Relaxed structures: Fm-3m TiC(100) on F-43m AlSb(100)

4 cells of TiC(100) on 2 of AlSb(100), with [01-1] along [001]; the film is strained by +0.8% and +0.8% in the plane and −0.2% along its normal. The learned potential PET-MAD placed the film on the substrate, for up to three pairs of terminations. DFT then relaxed up to 6 Å on each side of the interface, with the rest of the substrate held and the rest of the film rigid, and the same atoms of each slab alone.

The interface (16 Al, 24 C, 16 Sb and 24 Ti atoms), relaxed in r2SCAN+rVV10:
80
Lattice="4.3594 4.3594 0 -4.3594 4.3594 0 0 0 50.4" pbc="T T F"
Sb -1.899 4.371 7.5
Sb 1.915 4.372 7.494
Al 0.007 0.039 8.233
Al -2.176 2.189 9.081
Al -2.163 6.553 9.08
Sb 0.01 2.143 10.672
Sb 0.01 6.577 10.678
Al 0 0 12.21
Al 0 4.359 12.21
Sb -2.18 4.359 13.752
Sb 2.18 4.359 13.752
Al -2.18 2.18 15.293
Al 2.18 2.18 15.293
Sb 0 2.18 16.834
Sb 0 6.539 16.834
Al 0 0 18.376
Al 0 4.359 18.376
Sb -2.18 4.359 19.917
Sb 2.18 4.359 19.917
Al -2.18 2.18 21.458
Al 2.18 2.18 21.458
Sb 0 2.18 23
Sb 0 6.539 23
Al 0 0 24.541
Al 0 4.359 24.541
Sb -2.167 4.358 26.066
Sb 2.167 4.358 26.066
Al -2.179 2.178 27.619
Al -2.179 6.537 27.619
Sb 0.001 6.816 29.15
Sb 0.001 1.897 29.15
Al 0.004 4.356 30.11
C 0.006 4.357 32.063
C -2.175 2.177 32.158
Ti 0.006 2.152 32.18
C -4.354 4.357 32.196
C -2.175 6.536 32.158
Ti 0.006 6.561 32.18
Ti -2.221 4.357 32.255
Ti 2.232 4.357 32.254
Ti -2.174 2.177 34.322
C 0.006 2.183 34.301
Ti -4.354 4.357 34.339
C -2.17 4.357 34.29
Ti 0.006 4.357 34.319
C 2.181 4.357 34.29
Ti -2.174 6.537 34.322
C 0.006 6.53 34.301
C 0.006 4.357 36.449
C -2.174 2.177 36.457
Ti 0.006 2.18 36.457
C -4.354 4.357 36.459
Ti -2.173 4.357 36.472
Ti 2.184 4.357 36.472
C -2.174 6.537 36.457
Ti 0.006 6.534 36.457
Ti -2.175 2.178 38.614
C 0.006 2.176 38.62
Ti -4.354 4.358 38.614
C -2.174 4.356 38.62
Ti 0.005 4.358 38.614
C 2.186 4.356 38.62
Ti -2.175 6.537 38.614
C 0.006 6.536 38.62
C -2.175 2.176 40.767
Ti 0.005 2.178 40.752
C -4.355 4.356 40.767
Ti -2.175 4.357 40.752
C 0.005 4.356 40.767
Ti 2.185 4.357 40.752
C -2.175 6.536 40.767
Ti 0.005 6.537 40.752
Ti -2.174 2.176 42.833
Ti -4.354 4.356 42.833
Ti 0.006 4.356 42.833
Ti -2.174 6.536 42.833
C 0.006 2.177 42.93
C -2.174 4.357 42.93
C 2.186 4.357 42.93
C 0.006 6.537 42.93

The strained slab of Fm-3m TiC(100) alone (24 C and 24 Ti atoms), relaxed in r2SCAN+rVV10:
48
Lattice="4.3594 4.3594 0 -4.3594 4.3594 0 0 0 24" pbc="T T F"
C -2.173 2.178 6.597
C -4.353 4.358 6.597
C 0.007 4.358 6.597
C -2.173 6.538 6.597
Ti 0.007 2.178 6.695
Ti -2.172 4.358 6.695
Ti 2.187 4.358 6.695
Ti 0.007 6.537 6.695
Ti -2.173 2.178 8.787
C 0.007 2.178 8.76
Ti -4.352 4.358 8.787
C -2.172 4.358 8.76
Ti 0.007 4.358 8.787
C 2.187 4.358 8.76
Ti -2.173 6.538 8.787
C 0.007 6.537 8.76
C -2.172 2.178 10.912
Ti 0.007 2.178 10.927
C -4.352 4.358 10.912
Ti -2.172 4.358 10.927
C 0.007 4.358 10.912
Ti 2.187 4.358 10.927
C -2.172 6.537 10.912
Ti 0.007 6.537 10.927
Ti -2.173 2.179 13.075
C 0.008 2.177 13.082
Ti -4.352 4.359 13.075
C -2.172 4.357 13.082
Ti 0.007 4.359 13.075
C 2.188 4.357 13.082
Ti -2.173 6.538 13.075
C 0.008 6.537 13.082
C -2.173 2.177 15.229
Ti 0.007 2.178 15.214
C -4.353 4.357 15.229
Ti -2.173 4.358 15.214
C 0.007 4.357 15.229
Ti 2.187 4.358 15.214
C -2.173 6.537 15.229
Ti 0.007 6.538 15.214
Ti -2.172 2.177 17.295
Ti -4.352 4.357 17.295
Ti 0.008 4.357 17.295
Ti -2.172 6.536 17.295
C 0.008 2.178 17.391
C -2.172 4.358 17.391
C 2.187 4.358 17.391
C 0.008 6.537 17.391

The interface (16 Al, 24 C, 16 Sb and 24 Ti atoms), relaxed in r2SCAN+rVV10:
80
Lattice="4.3594 4.3594 0 -4.3594 4.3594 0 0 0 50.4" pbc="T T F"
Sb 2.084 4.363 6.812
Al 2.192 2.814 8.827
Al 2.196 5.917 8.821
Sb 0.013 2.181 10.222
Sb 0.017 6.556 10.216
Al -4.339 4.366 11.779
Al -0.022 4.369 11.767
Sb -2.18 4.359 13.307
Sb 2.18 4.359 13.307
Al -2.18 2.18 14.848
Al 2.18 2.18 14.848
Sb 0 2.18 16.389
Sb 0 6.539 16.389
Al 0 0 17.931
Al 0 4.359 17.931
Sb -2.18 4.359 19.472
Sb 2.18 4.359 19.472
Al -2.18 2.18 21.013
Al 2.18 2.18 21.013
Sb 0 2.18 22.555
Sb 0 6.539 22.555
Al 0 0 24.096
Al 0 4.359 24.096
Sb -2.18 4.359 25.637
Sb 2.18 4.359 25.637
Al -2.148 2.226 27.186
Al -2.148 6.493 27.186
Sb 0.007 1.962 28.749
Sb 0.008 6.767 28.748
Al 0.832 4.363 29.688
Al 3.289 4.367 30.581
Sb -1.593 4.373 30.786
C 3.219 4.37 32.627
C 0.989 2.205 32.83
Ti 0.994 4.37 32.835
C 0.989 6.535 32.83
Ti -1.182 2.194 32.904
Ti -3.381 4.37 32.928
C -1.179 4.37 32.897
Ti -1.183 6.546 32.904
C 1.011 4.37 34.948
C -1.181 2.179 34.955
Ti 1.003 2.2 34.992
C -3.369 4.37 34.977
Ti -1.18 4.37 34.993
Ti 3.177 4.37 35.02
Ti 1.003 6.541 34.992
C -1.181 6.561 34.955
Ti -1.177 2.197 37.135
C 1.002 2.192 37.126
Ti -3.354 4.37 37.133
C -1.176 4.371 37.128
Ti 0.999 4.37 37.13
C 3.183 4.371 37.112
Ti -1.177 6.544 37.135
C 1.002 6.549 37.126
C -1.176 2.19 39.287
Ti 1.003 2.192 39.281
C -3.356 4.37 39.287
Ti -1.177 4.371 39.281
C 1.004 4.37 39.287
Ti 3.183 4.371 39.281
C -1.176 6.549 39.287
Ti 1.003 6.551 39.281
Ti -1.177 2.191 41.419
C 1.002 2.19 41.434
Ti -3.357 4.371 41.419
C -1.177 4.37 41.434
Ti 1.003 4.371 41.419
C 3.182 4.37 41.434
C 1.002 6.549 41.434
Ti -1.177 6.551 41.419
Ti 1.003 2.19 43.5
Ti -1.176 4.37 43.5
Ti 3.183 4.37 43.5
Ti 1.003 6.549 43.5
C -1.176 2.191 43.597
C -3.356 4.37 43.597
C 1.003 4.37 43.597
C -1.176 6.55 43.597
